Relaxed surfaces of GeTa2O6 (P-1)

Miller indices refer to the conventional cell with roughly a = 5.5 Å, b = 9.3 Å, c = 9.6 Å, alpha = 105.0°, beta = 90.0°, gamma = 107.0°. A slab's termination, or an adsorbate's site, needn't be the most stable one. Unless it was free, the lattice is the bulk crystal's, which may come from another functional.

A (010) slab (8 Ge, 48 O and 16 Ta atoms), relaxed in r2SCAN+rVV10:
72
Lattice="5.5331 0 0 0.0011 9.6247 0 0 0 31.8319" pbc="T T F"
Ge 3.102 2.482 7.912
Ge 0.355 4.767 7.92
O 5.108 8.081 8.5
O 2.338 8.768 8.486
O 4.761 3.375 8.63
O 1.998 3.865 8.653
O 3.258 1.551 9.61
O 0.488 5.669 9.627
O 0.552 1.055 9.682
O 3.311 6.193 9.71
Ta 4.863 7.368 10.038
Ta 2.072 9.475 10.023
Ta 4.935 2.353 10.338
Ta 2.188 4.882 10.371
O 0.985 8.06 10.996
O 3.747 8.794 11
O 0.906 3.346 11.16
O 3.676 3.879 11.151
O 4.867 1.495 12.128
O 2.141 0.978 12.184
O 2.105 5.729 12.169
O 4.91 6.241 12.21
Ta 3.707 0 12.956
Ta 1.055 2.383 13.036
Ta 0.952 7.2 13.024
Ta 3.844 4.856 13.101
O 2.558 8.189 13.394
O 5.326 8.697 13.357
O 2.482 3.444 13.513
O 5.248 3.728 13.556
O 3.808 0.819 14.715
O 0.879 6.455 14.711
O 1.051 1.508 14.765
O 3.676 5.652 14.762
Ge 5.49 0.238 15.791
Ge 2.746 2.081 15.832
Ge 0.454 5.128 16
Ge 3.243 6.972 16.041
O 2.321 0.755 17.121
O 5.057 1.558 17.07
O 2.148 5.701 17.067
O 4.925 6.391 17.117
O 3.485 3.482 18.276
O 0.718 3.765 18.319
O 0.642 8.646 18.437
O 3.408 8.138 18.474
Ta 4.889 2.354 18.731
Ta 2.247 0.009 18.808
Ta 2.145 4.827 18.796
Ta 5.026 7.21 18.876
O 3.823 0.969 19.621
O 1.059 6.232 19.648
O 1.095 1.48 19.663
O 3.865 5.715 19.704
O 5.057 3.331 20.681
O 2.293 3.864 20.672
O 4.987 8.04 20.832
O 2.216 8.775 20.836
Ta 1.012 2.328 21.461
Ta 3.798 4.856 21.493
Ta 1.129 7.359 21.809
Ta 3.871 9.467 21.794
O 5.422 1.017 22.122
O 2.711 1.54 22.205
O 5.475 5.659 22.222
O 2.648 6.155 22.15
O 1.202 3.345 23.179
O 3.972 3.834 23.202
O 0.862 8.067 23.346
O 3.626 8.754 23.332
Ge 2.845 2.443 23.912
Ge 0.097 4.728 23.92

A (10-1) slab (12 Ge, 72 O and 24 Ta atoms), relaxed in r2SCAN+rVV10:
108
Lattice="9.2713 0 0 -4.0595 10.3325 0 0 0 30.4136" pbc="T T F"
O 3.49 7.837 7.471
O 7.101 0.158 7.606
O 5.975 6.21 7.671
Ge 1.952 8.903 7.651
O -0.253 5.757 7.843
Ta 4.995 7.554 8.49
Ta -1.647 5.923 8.845
O -2.218 7.921 8.98
O 6.853 4.224 9.261
O 5.139 9.404 9.306
Ta 7.553 0.406 9.363
O -0.43 1.839 9.425
O 2.264 9.166 9.698
O 6.141 1.605 9.919
Ge 2.631 4.686 10.102
O 4.512 6.701 10.067
O 4.156 3.643 10.213
Ta -2.324 9.213 10.442
Ta 5.924 3.315 10.638
O -0.481 9.236 10.603
O -0.932 6.034 10.711
O 1.51 0.689 10.855
Ge 1.159 8.369 11.051
Ta 0.192 2.091 11.225
O 1.557 3.489 11.212
O 8.116 0.542 11.535
O -1.286 3.404 11.529
O 6.032 5.201 11.827
O -3.075 8.154 11.794
O 3.15 5.397 11.996
Ta 4.607 6.56 12.035
O 3.557 8.201 12.208
Ta -1.24 5.227 12.399
O 1.478 9.909 12.382
O 5.645 2.625 12.482
Ge 3.902 0.702 12.637
Ta 3.296 9.88 13.035
Ge 2.094 3.951 13.095
O 0.563 2.02 13.168
O 0.579 5.15 13.169
O -1.507 6.8 13.419
O -1.165 9.594 13.421
Ta -2.517 8.418 13.85
O 5.146 6.873 13.903
O 5.254 9.762 13.87
O 7.356 4.137 14.116
O 7.418 1.252 14.183
Ta 5.944 2.645 14.327
O 4.557 1.264 14.507
Ge 0.954 6.723 14.462
O 4.708 4.133 14.661
O 2.785 9.021 14.738
Ta 0.194 1.27 14.899
O 2.631 5.926 14.915
O 1.945 1.117 15.498
Ta 4.382 5.773 15.514
O -2.268 8.354 15.676
O -0.132 2.91 15.752
O 0.02 5.779 15.907
Ge 3.623 0.32 15.952
Ta -1.367 4.398 16.087
O 6.43 5.791 16.231
O 6.492 2.906 16.298
O 8.702 0.17 16.51
O 4.534 7.614 16.543
Ta 3.034 8.958 16.564
O 6.083 0.243 16.995
O 1.682 7.782 16.992
O 3.998 1.893 17.245
O 4.014 5.023 17.246
Ge 2.482 3.092 17.318
Ta -2.779 7.495 17.379
Ge 0.675 6.341 17.777
O -1.068 4.418 17.931
Ta 5.816 1.816 18.014
O -0.961 7.467 18.032
O -3.039 9.175 18.206
Ta -0.03 0.482 18.379
O 1.427 1.646 18.418
O 7.816 1.842 18.586
O 3.592 9.221 18.619
O 5.862 3.639 18.885
O 5.732 6.501 18.878
O 3.02 3.554 19.202
Ta 4.385 4.952 19.189
Ge -0.642 9.006 19.363
O 3.066 6.354 19.558
O 5.508 1.009 19.703
Ta -1.347 3.728 19.776
O 0.998 8.14 19.81
Ta 2.841 8.163 19.971
O 0.421 3.4 20.2
O 0.065 0.341 20.347
Ge 1.946 2.357 20.312
O -1.564 5.438 20.495
O -1.747 8.21 20.715
O 5.007 5.203 20.989
Ta 6.294 6.637 21.051
O 4.649 7.972 21.108
O 6.995 2.819 21.152
O 2.736 9.455 21.434
Ta 6.224 1.12 21.568
Ta 4.794 9.822 21.924
O 4.83 1.286 22.57
O 7.873 0.833 22.743
O -2.524 6.885 22.808
Ge -1.434 8.472 22.763
O -2.973 9.538 22.942

A (102) slab (16 Ge, 96 O and 32 Ta atoms), relaxed in r2SCAN+rVV10:
144
Lattice="9.2713 0 0 0.6353 14.6533 0 0 0 28.2951" pbc="T T F"
O 0.851 14.213 7.56
Ge 3.878 0.021 7.738
Ge 4.133 7.427 7.656
O 0.586 6.786 7.757
O 0.613 3.17 7.958
O 0.922 10.599 7.979
O 7.564 5.567 8.085
O 7.899 12.957 8.064
O 2.71 8.356 8.38
O 5.408 8.529 8.393
Ta 0.39 1.176 8.472
O 4.991 1.335 8.459
O 7.822 1.606 8.543
Ta 0.301 4.975 8.527
Ta 0.813 8.506 8.542
O 8.187 8.994 8.459
Ta 0.545 12.361 8.462
O 2.358 0.67 8.774
O 5.18 13.538 9.157
O 6.339 11.023 9.332
O 6.066 3.689 9.394
O 4.726 6.118 9.388
O 1.916 5.149 9.457
Ta 6.659 9.196 9.548
O 2.083 12.76 9.462
Ta 6.264 1.848 9.647
Ta 6.549 5.517 9.63
Ta 6.846 12.857 9.609
O 8.571 4.722 10.092
O 8.871 12.013 10.059
O 0.299 0.564 10.274
O 0.658 8.044 10.324
O 7.227 7.293 10.413
Ge 2.809 14.214 10.399
Ge 3.084 6.215 10.545
O 7.491 14.629 10.453
Ge 2.986 10.384 11.091
Ge 2.628 3.002 11.203
O 5.454 9.168 11.213
O 8.06 9.712 11.235
O 5.135 1.877 11.312
O 7.798 2.379 11.279
O 3.689 4.588 11.66
O 6.544 4.892 11.683
O 6.83 12.224 11.663
Ta 8.585 7.827 11.849
O 3.996 11.776 11.822
Ta 8.242 0.492 11.946
O 1.05 3.633 12.016
Ta 8.517 4.069 12.028
Ta 8.77 11.417 11.979
O 1.323 10.812 12.086
O 8.875 6.03 12.267
O 9.199 13.317 12.266
O 4.766 6.884 12.653
O 5.061 14.233 12.681
O 3.326 9.346 12.876
Ta 5.321 12.394 12.945
O 0.395 0.997 13.049
O 3.028 2.094 13
Ta 5.057 5.084 12.976
Ta 5.175 8.81 12.989
Ta 4.839 1.43 13.081
O 0.706 8.275 13.148
O 7.132 8.013 13.214
O 6.822 0.669 13.286
O 5.848 10.519 13.749
O 5.572 3.183 13.786
O 8.22 3.743 13.839
O 8.497 10.992 13.768
Ge 1.665 9.808 13.871
Ge 1.337 6.57 14.125
Ge 1.38 2.181 14.17
Ge 1.688 13.595 14.424
O 3.768 5.008 14.456
O 6.416 5.567 14.509
O 4.127 12.411 14.527
O 6.776 12.885 14.546
O 5.167 8.081 15.009
O 2.012 0.475 15.148
O 4.857 0.738 15.081
Ta 7.15 7.32 15.214
O 2.322 7.753 15.246
Ta 6.931 3.666 15.319
O 8.961 6.656 15.295
Ta 7.303 11.009 15.35
Ta 7.448 14.593 15.307
O 9.298 14.058 15.419
O 7.222 1.866 15.642
O 7.563 9.171 15.614
O 3.113 2.72 16.028
O 3.425 10.087 16.029
O 2.03 12.592 16.209
Ta 3.471 4.681 16.267
O 1.667 5.117 16.279
Ta 3.747 8.259 16.349
Ta 3.854 11.986 16.316
Ta 3.403 0.923 16.446
O 8.628 11.628 16.473
O 5.445 3.858 16.612
O 8.299 4.162 16.635
O 5.793 11.179 16.632
O 4.191 6.372 17.016
O 6.853 6.874 16.983
Ge 9.361 5.748 17.092
O 4.564 13.692 17.06
O 7.17 14.236 17.082
Ge 9.638 13.019 17.204
Ge 8.904 2.536 17.75
O 5.133 8.774 17.842
O 4.761 1.457 17.882
Ge 0.543 9.189 17.896
O 2.06 0.706 17.971
O 2.418 8.186 18.021
O 3.417 4.029 18.203
O 3.753 11.391 18.236
Ta 5.725 6.902 18.648
Ta 5.44 3.233 18.665
Ta 5.778 10.546 18.686
Ta 5.965 14.207 18.747
O 0.801 3.602 18.839
O 1.269 10.644 18.833
O 7.262 2.632 18.908
O 5.923 5.062 18.901
O 6.285 12.381 18.963
O 7.444 9.866 19.138
O 0.36 8.08 19.521
Ta 1.905 0.244 19.753
Ta 2.417 3.776 19.768
O 4.167 7.145 19.752
O 6.998 7.416 19.836
Ta 2.327 7.574 19.823
Ta 2.808 11.043 19.833
O 4.437 14.41 19.836
O 6.58 0.221 19.902
O 9.279 0.394 19.915
O 4.424 3.183 20.21
O 4.725 10.446 20.231
O 2.105 5.581 20.337
O 2.43 12.805 20.316
O 2.131 1.965 20.538
Ge 7.855 1.324 20.639
Ge 8.11 8.729 20.558
O 2.502 9.19 20.735

A (1-11) slab (12 Ge, 72 O and 24 Ta atoms), relaxed in r2SCAN+rVV10:
108
Lattice="9.3571 0 0 -4.1937 10.2799 0 0 0 29.1967" pbc="T T F"
O 0.865 4.063 7.068
Ge 1.414 5.839 7.14
O -0.364 1.119 7.388
O -2.672 9.597 7.529
Ta 0.384 2.668 8.194
Ta 4.833 9.663 8.286
O 5.109 7.737 8.351
O 0.188 10.055 8.379
O 0.498 6.394 8.547
O 2.014 1.727 8.596
O 2.996 9.57 8.622
O 7.812 3.134 8.683
Ta -1.552 10.163 8.934
O 5.168 5.163 9.171
Ge 4.57 3.434 9.543
Ta 6.144 6.697 9.545
O -1.623 8.054 9.469
Ge 1.609 10.254 9.675
O -3.74 10.141 9.911
O 0.48 3.492 9.952
O -1.618 5.571 10.123
Ta -0.063 7.009 10.284
Ta 7.768 3.556 10.504
O 1.26 8.381 10.5
O 3.156 0.21 10.811
O 3.204 3.941 10.775
O 8.053 1.708 10.985
O 5.931 3.508 11.074
O 1.029 5.754 11.188
O 5.66 7.215 11.222
Ge 2.879 7.634 11.509
Ta 1.552 3.897 11.613
Ta 9.084 0.39 11.83
O 3.615 9.358 11.759
O 1.363 1.9 11.942
O -0.919 7.476 12.15
O -0.573 3.95 12.239
Ta 2.916 0.747 12.601
O -2.893 9.559 12.556
O 4.207 2.067 12.7
Ge 4.938 3.791 12.811
Ta -2.948 7.605 13.025
O 6.815 5.681 13.249
O 1.96 7.78 13.245
O 2.116 4.305 13.361
O -0.193 9.71 13.458
O 8.779 0.974 13.616
O 4.73 7.524 13.74
O 6.592 3.033 13.822
Ta 0.121 7.855 13.821
Ta -1.4 4.404 14.007
Ge 6.291 1.157 14.342
O 0.093 5.855 14.265
O 2.082 1.242 14.557
O -1.863 7.935 14.639
O 0.127 3.322 14.931
Ge 3.285 8.02 14.855
Ta 1.619 4.773 15.189
Ta 0.098 1.322 15.375
O 2.984 6.144 15.375
O 4.846 1.653 15.456
O 0.798 8.203 15.581
O -3.782 9.746 15.738
O -1.897 4.872 15.836
O 2.762 3.496 15.947
O 7.617 1.396 15.952
Ta 3.167 1.572 16.171
Ge 4.639 5.386 16.386
O 5.369 7.11 16.497
Ta -2.697 8.43 16.596
O -1.081 9.898 16.64
O 1.138 1.701 17.047
O 0.793 5.227 16.958
O -1.144 7.277 17.255
Ta 0.492 8.787 17.367
O 1.768 10.099 17.438
Ta -1.333 5.28 17.583
Ge 6.697 1.543 17.688
O 3.917 1.962 17.975
O -0.81 3.423 18.009
O 3.646 5.669 18.123
O 1.523 7.469 18.211
O 6.372 5.236 18.422
O -2.937 8.967 18.386
O 8.316 0.796 18.697
Ta 1.809 5.621 18.693
Ta 0.282 2.168 18.913
O 1.837 3.606 19.074
O -0.261 5.685 19.245
O -0.234 9.316 19.286
Ge 3.774 9.203 19.522
O 1.843 1.123 19.728
Ta 3.433 2.48 19.651
Ge 5.006 5.743 19.653
O 4.408 4.014 20.026
Ta -2.423 9.294 20.263
O 1.765 6.043 20.514
O -0.279 2.783 20.65
O -1.794 7.45 20.601
O 2.387 9.887 20.575
O 4.467 1.44 20.846
O 5.195 9.402 20.818
Ta 0.549 9.794 20.91
Ta -0.164 6.509 21.002
O -1.302 9.86 21.667
O 0.584 8.058 21.809
Ge -1.195 3.338 22.056
O -0.646 5.113 22.129

A (-112) slab (16 Ge, 96 O and 32 Ta atoms), relaxed in r2SCAN+rVV10 with the first 60 atoms held:
144
Lattice="9.3571 0 0 0.9703 14.6333 0 0 0 27.7096" pbc="T T F"
Ge 5.426 3.884 11.889
O 4.866 12.823 11.962
O 1.564 4.453 12.114
O 4.446 5.596 12.083
Ta 2.905 9.943 12.13
O 8.812 10.704 12.129
Ge 6.245 11.536 12.107
O 2.07 11.773 12.105
O 2.791 0.714 12.183
Ta 8.694 1.445 12.217
Ta 2.385 2.624 12.163
O 8.288 3.356 12.197
Ta 8.861 5.142 12.181
Ta 2.62 6.238 12.183
Ta 9.144 8.76 12.249
Ta 9.428 12.465 12.197
Ta 3.188 13.561 12.199
O 0.622 6.93 12.275
Ge 5.804 7.167 12.273
O 3.237 7.999 12.251
O 7.603 13.107 12.297
O 1.127 14.25 12.266
O 7.183 5.88 12.418
Ge 5.653 0.186 12.491
O 7.304 0.974 13.484
O 0.868 2.061 13.512
O 7.852 8.455 13.533
O 1.322 9.371 13.524
O 3.512 3.025 13.585
O 4.024 10.321 13.6
O 9.288 5.114 14.124
O 9.746 12.452 14.11
O 2.574 6.079 14.198
O 5.495 7.166 14.225
O 3.091 13.402 14.186
O 5.918 14.318 14.177
Ge 7.147 7.954 15.219
O 5.617 2.26 15.292
Ge 6.996 0.973 15.437
O 2.821 1.21 15.435
O 3.285 8.523 15.444
O 6.168 9.666 15.413
O 0.206 0.14 15.459
Ta 0.822 1.902 15.527
Ta 3.939 2.997 15.529
O 4.512 4.784 15.513
Ta 1.058 5.515 15.547
Ta 4.106 6.694 15.493
O 0.652 7.426 15.527
Ta 1.225 9.212 15.511
Ta 4.342 10.308 15.513
Ta 4.626 14.013 15.46
O 8.354 2.544 15.627
O 1.878 3.687 15.596
O 2.343 11 15.605
Ge 7.525 11.237 15.603
O 4.958 12.069 15.581
Ta 1.508 12.829 15.579
O 8.904 9.949 15.748
Ge 7.374 4.255 15.821
O 6.132 4.267 7.424
O 6.626 11.591 7.436
O 8.951 5.225 7.566
O 2.455 6.159 7.597
O 9.394 12.553 7.589
O 2.921 13.479 7.607
O 2.412 1.276 8.503
O 2.895 8.587 8.489
O 9.1 0.427 8.557
O 5.613 1.911 8.605
O 8.273 2.779 8.643
Ge 4.71 3.565 8.605
Ta 7.404 4.707 8.636
O 9.602 7.706 8.622
O 8.733 10.045 8.633
Ta 7.832 11.99 8.634
Ta 1.019 5.745 8.685
O 7.025 6.639 8.669
Ge 3.74 6.922 8.739
Ta 1.482 13.039 8.691
O 1.478 3.842 8.8
O 1.925 11.135 8.765
O 7.493 13.945 8.761
Ge 4.208 14.197 8.767
O 6.001 9.218 8.863
Ta 7.173 1.013 8.976
Ta 0.857 2.107 8.978
Ta 7.612 8.367 9.012
Ta 1.328 9.399 8.999
Ge 4.998 10.835 9.081
O 6.076 4.251 10.049
O 8.952 5.288 10.222
O 2.33 6.305 10.207
O 6.576 11.549 10.157
O 9.508 12.65 10.248
O 2.797 13.636 10.199
O 7.448 1.08 10.823
O 7.931 8.344 10.829
O 4.139 10.193 10.821
O 0.824 1.97 10.855
O 1.327 9.279 10.869
O 3.787 3.102 11.026
O 9.013 5.038 16.683
O 3.086 13.494 16.84
O 2.618 6.169 16.854
O 5.352 7.06 16.886
O 9.631 12.58 16.888
O 5.839 14.429 16.881
O 1.113 1.835 17.503
O 3.847 2.852 17.488
O 1.616 9.137 17.511
O 4.262 10.123 17.461
O 7.194 11.224 17.553
O 6.724 3.888 17.661
Ge 8.772 11.938 18.629
Ta 2.586 6.033 18.731
Ta 5.627 7.127 18.733
Ta 3.085 13.374 18.71
Ta 6.158 14.406 18.698
O 7.769 13.555 18.847
O 1.965 4.298 18.909
Ge 9.563 8.576 18.942
O 6.277 8.828 18.948
O 2.488 11.638 18.944
Ge 9.06 1.217 18.97
O 5.775 1.5 19.041
Ta 2.424 2.395 19.024
Ta 2.931 9.734 19.018
O 3.197 0.434 19.087
Ta 5.396 3.433 19.073
Ge 8.089 4.575 19.104
O 4.527 5.361 19.066
O 7.186 6.229 19.105
Ta 5.938 10.783 19.076
O 5.038 12.728 19.077
O 1.03 6.863 19.207
O 3.7 7.713 19.152
O 1.518 14.186 19.22
O 0.988 1.98 20.112
O 3.849 2.915 20.143
O 1.492 9.294 20.103
O 4.376 10.22 20.121
O 6.668 3.873 20.286
O 7.144 11.182 20.274

A (11-2) slab (16 Ge, 96 O and 32 Ta atoms), relaxed in r2SCAN+rVV10 with the first 60 atoms held:
144
Lattice="11.5725 0 0 -2.7842 11.7405 0 0 0 28.317" pbc="T T F"
O 8.494 0.99 11.712
O 1.345 6.848 11.726
Ta 3.34 6.183 11.849
O -0.714 8.837 11.83
Ta 10.559 0.288 11.851
Ta 1.145 3.204 11.93
O 5.161 5.523 11.942
Ta 5.496 9.092 11.86
O -2.119 11.259 11.872
O 6.483 3.069 11.957
O 2.498 4.465 12.245
O 6.812 10.353 12.266
O 5.851 0.488 12.716
O -1.247 6.34 12.695
Ta 7.204 1.749 13.031
O 1.866 1.884 13.004
O 0.405 11.171 13.019
Ta 9.363 4.665 13.11
O 7.685 5.435 13.089
Ta 0.069 7.602 13.101
O 6.28 7.856 13.131
Ta 2.225 10.511 13.112
O -0.145 3.964 13.249
O 4.22 9.846 13.235
O 3.417 6.718 13.627
O 10.591 0.827 13.657
O 8.819 2.861 13.813
Ge 6.014 6.003 13.78
O 1.659 8.723 13.822
Ge 1.881 0.382 14.155
Ge 7.86 8.744 14.162
O 8.082 0.403 14.495
Ge 3.727 3.124 14.537
O 0.922 6.265 14.504
O 6.324 2.409 14.69
O -0.85 8.299 14.66
O 9.886 5.163 15.068
O 2.737 11.021 15.082
O 3.461 1.27 15.186
Ta 9.672 1.525 15.216
O 2.056 3.692 15.228
Ta 0.378 4.461 15.207
Ta 4.731 10.356 15.205
O 7.874 7.243 15.313
Ta 2.537 7.378 15.286
O 6.552 9.696 15.298
O -0.585 2.786 15.622
O 3.889 8.639 15.601
O 7.243 4.661 16.072
O 0.144 10.514 16.051
O 4.58 3.604 16.375
Ta 8.595 5.922 16.387
O 3.258 6.057 16.36
O 9.076 9.608 16.445
Ta 4.244 0.035 16.457
O 10.455 0.289 16.487
Ta 6.401 2.944 16.468
Ta -0.818 8.839 16.466
O 8.395 2.279 16.591
O 1.246 8.137 16.605
O 2.611 3.192 7.509
Ge 9.205 6.268 7.636
Ge 5.184 0.498 7.702
O 7.103 9.051 7.667
O 0.633 0.136 7.916
O 4.759 5.941 7.89
O 6.126 11.447 8.035
O 1.528 5.593 8.094
O 7.512 6.398 8.286
Ta 1.689 1.813 8.426
Ta 3.404 4.813 8.403
Ta 8.029 10.642 8.443
O 0.063 2.698 8.53
O 9.642 4.725 8.507
Ta 6.094 7.686 8.498
O 4.35 8.494 8.451
O 2.411 10.565 8.488
O 3.582 1.016 8.714
O 6.429 1.011 9.1
O 8.962 2.147 9.36
O 1.674 8.046 9.376
O 9.129 9.49 9.413
O -0.902 7.062 9.53
Ta 8.122 0.422 9.578
O 4.463 3.638 9.565
Ta 3.046 9.287 9.628
Ta 10.237 3.459 9.71
Ta 0.848 6.339 9.694
O 2.921 5.706 10.001
O 7.413 11.465 10.009
O 2.067 2.339 10.235
O 6.375 8.143 10.262
Ge 4.094 1.904 10.361
O 4.737 10.399 10.42
O 0.335 4.545 10.478
Ge 9.364 7.974 10.626
Ge 6.321 4.468 10.758
O -0.434 2.089 11.173
O 3.911 7.981 11.18
Ge -0.449 10.684 11.222
O 9.346 4.139 11.304
O 2.184 10.003 11.326
O 0.395 4.987 17.013
O 4.772 10.864 16.991
O 5.83 1.146 17.137
O -1.398 7.038 17.144
Ge 7.406 10.183 17.095
Ge 3.419 4.659 17.559
Ge 0.377 1.153 17.691
O 9.406 4.581 17.839
O 2.22 10.468 17.897
Ge 5.646 7.222 17.956
O 3.366 0.983 18.055
O 7.673 6.788 18.082
O 6.82 3.42 18.316
O -0.456 9.402 18.308
Ta 8.893 2.787 18.623
Ta -0.497 5.668 18.607
Ta 1.619 8.704 18.739
Ta 3.91 11.58 18.689
O 10.643 2.064 18.787
O 5.278 5.489 18.752
O 8.067 1.08 18.941
O -2.173 11.377 18.904
O 0.778 6.98 18.957
O 3.312 8.116 19.217
O 6.159 8.111 19.603
Ta 3.647 1.441 19.819
O 0.099 4.401 19.81
O 9.678 6.429 19.787
O 4.546 10.303 19.829
O 5.39 0.632 19.866
Ta 6.336 4.313 19.914
Ta 8.052 7.313 19.891
Ta -1.073 10.225 19.874
O 2.229 2.728 20.031
O 8.213 3.534 20.223
O 0.831 9.42 20.282
O 4.982 3.185 20.427
O 9.108 8.99 20.401
O 2.638 0.075 20.65
Ge 4.556 8.628 20.615
Ge 0.535 2.859 20.681
O 7.129 5.935 20.808

A (1-22) slab (16 Ge, 96 O and 32 Ta atoms), relaxed in r2SCAN+rVV10 with the first 60 atoms held:
144
Lattice="11.5038 0 0 -2.9382 11.906 0 0 0 27.705" pbc="T T F"
Ge 0.921 8.443 11.895
O 6.287 1.902 11.953
O 10.686 1.032 12.147
Ge 8.173 2.012 12.098
O 4.817 4.48 12.104
Ta 6.619 5.336 12.134
O -0.914 7.732 12.087
O -2.43 10.455 12.11
O 3.834 0.663 12.2
Ta 0.685 2.334 12.242
Ta 4.528 2.415 12.183
Ta 2.776 5.255 12.192
O 8.122 6.638 12.229
O 3.47 7.008 12.175
Ta 4.991 8.21 12.22
Ta 8.766 8.381 12.195
Ta 7.103 11.195 12.181
Ta -0.626 11.367 12.156
O 2.487 3.19 12.272
Ge -0.869 5.659 12.277
O 6.796 9.121 12.265
O 5.279 11.844 12.289
O 1.017 5.769 12.422
Ge 3.445 11.133 12.481
O 1.482 0.853 13.518
O -0.119 3.379 13.538
O 5.782 6.792 13.513
O 4.221 9.471 13.473
O 7.267 4.357 13.597
O -0.037 10.317 13.584
O 3.141 5.024 14.121
O 7.34 10.984 14.108
O 6.162 0.056 14.167
O 4.561 2.582 14.187
O -1.117 5.87 14.232
O 8.826 8.548 14.192
Ge -0.341 4.208 15.224
O 2.087 9.572 15.282
O 3.555 0.245 15.433
O 9.328 3.496 15.416
O 7.812 6.219 15.44
Ge 3.973 9.682 15.428
Ta 1.514 1.019 15.522
Ta 5.358 1.101 15.463
O 2.208 2.772 15.505
Ta 3.73 3.974 15.549
Ta 7.505 4.146 15.524
Ta 5.841 6.959 15.51
Ta 9.616 7.131 15.485
O -0.366 8.333 15.53
O 6.486 8.702 15.476
Ta 0.328 10.086 15.512
Ge 9.373 1.423 15.606
O 6.86 2.403 15.558
O 5.534 4.886 15.594
O 4.018 7.609 15.618
Ta 7.988 10.004 15.571
O -1.713 10.86 15.601
O -0.244 1.533 15.752
Ge 2.183 6.897 15.81
O 8.434 1.711 7.406
O 1.23 7.693 7.443
O 4.385 2.617 7.587
O 2.772 5.163 7.573
O 8.675 8.577 7.613
O 7.038 11.123 7.578
O 3.194 0.465 8.512
O 7.473 6.409 8.484
Ta 9.115 0.658 8.615
O 11.041 1.575 8.621
O 1.69 2.831 8.6
O 5.97 8.761 8.572
Ge 0.572 9.13 8.618
O 2.324 9.842 8.624
Ge 4.919 1.228 8.747
Ta 3.548 3.84 8.685
O 0.389 5.297 8.685
Ta 1.923 6.533 8.653
O 3.829 7.479 8.65
Ta 7.838 9.843 8.684
O 4.684 11.258 8.748
O 9.462 3.947 8.842
O 5.11 5.032 8.789
Ge 9.186 7.188 8.757
O -2.109 11.017 8.765
Ta 1.466 0.838 8.987
Ta -0.257 3.588 9
Ta 5.745 6.757 8.986
Ta 4.099 9.534 8.983
Ge 7.659 3.355 9.076
O 8.423 1.785 10.14
O 1.189 7.746 10.063
O 4.175 2.593 10.193
O 2.746 5.111 10.224
O 8.504 8.531 10.211
O 7.057 10.976 10.243
O -0.009 3.397 10.822
O 7.418 4.369 10.814
O 4.284 9.31 10.825
O 1.517 0.933 10.857
O 5.83 6.877 10.863
O 0.15 10.096 11.033
O 2.954 5.244 16.672
O 4.526 2.502 16.848
O 8.777 8.464 16.842
O 6.052 0.037 16.883
O -1.18 6.031 16.88
O 7.19 10.972 16.891
O 1.867 0.841 17.512
O 7.551 4.365 17.462
O 6.104 6.81 17.494
O 0.358 10.229 17.481
O 9.123 1.65 17.565
O 1.915 7.595 17.641
Ge 9.887 0.08 18.629
Ta 4.576 2.596 18.718
Ta -0.995 5.807 18.722
Ta 8.863 8.584 18.719
Ta 3.361 11.753 18.705
O 5.213 4.323 18.94
Ge 5.421 8.152 18.947
O -2.006 10.309 18.916
O 5.145 11.394 18.862
Ge 1.124 2.206 18.958
O 9.924 4.082 18.957
Ta 6.77 5.498 19.021
O 2.715 10.043 19.02
Ta -0.444 11.5 19.02
O 4.352 0.604 19.104
O 6.505 1.859 19.084
Ta 8.431 2.776 19.09
O 0.78 5.499 19.081
Ge 2.532 6.211 19.087
O 8.637 6.58 19.133
O -0.725 7.862 19.055
Ta 1.181 8.808 19.052
O 2.848 2.97 19.193
O 7.135 8.932 19.221
O 1.657 0.818 20.118
O 7.57 4.218 20.127
O 5.933 6.764 20.092
O 0.332 10.177 20.132
O 9.112 1.723 20.299
O 1.874 7.648 20.262
